Relaxed crystal structures

Hf7Al6 (R-3m), relaxed in r2SCAN:
{"group": "R-3m", "cell": {"a": 5.384, "c": 29.344}, "sites": [["Hf", "3a", 0, 0, 0], ["Al", "18h", 0.8355, 0.1645, 0.2549], ["Hf", "6c", 0, 0, 0.1682], ["Hf", "6c", 0, 0, 0.348], ["Hf", "6c", 0, 0, 0.4543]]}
